Relaxed crystal structures

Ag2ZrTeO6 (R-3), relaxed in r2SCAN+rVV10:
{"group": "R-3", "cell": {"a": 5.538, "c": 13.764}, "sites": [["Ag", "6c", 0, 0, 0.2497], ["Zr", "3a", 0, 0, 0], ["Te", "3b", 0, 0, 0.5], ["O", "18f", 0.0159, 0.4362, 0.2468]]}

Ag2ZrTeO6 (C2/m), relaxed in r2SCAN+rVV10:
{"group": "C2/m", "cell": {"a": 9.571, "b": 5.627, "c": 5.54, "beta": 125.33}, "sites": [["Ag", "4i", 0.2506, 0, 0.7445], ["Zr", "2a", 0, 0, 0], ["Te", "2d", 0, 0.5, 0.5], ["O", "4i", 0.2614, 0, 0.175], ["O", "8j", 0.0449, 0.2599, 0.307]]}

Na2ZrTeO6 (P21/c), relaxed in r2SCAN+rVV10:
{"group": "P2_1/n", "cell": {"a": 5.462, "b": 5.54, "c": 7.786, "beta": 90.08}, "sites": [["Na", "4e", 0.9931, 0.0326, 0.2504], ["Zr", "2c", 0, 0.5, 0], ["Te", "2b", 0.5, 0, 0], ["O", "4e", 0.0799, 0.481, 0.2609], ["O", "4e", 0.6958, 0.2809, 0.0415], ["O", "4e", 0.2192, 0.1994, 0.9591]]}
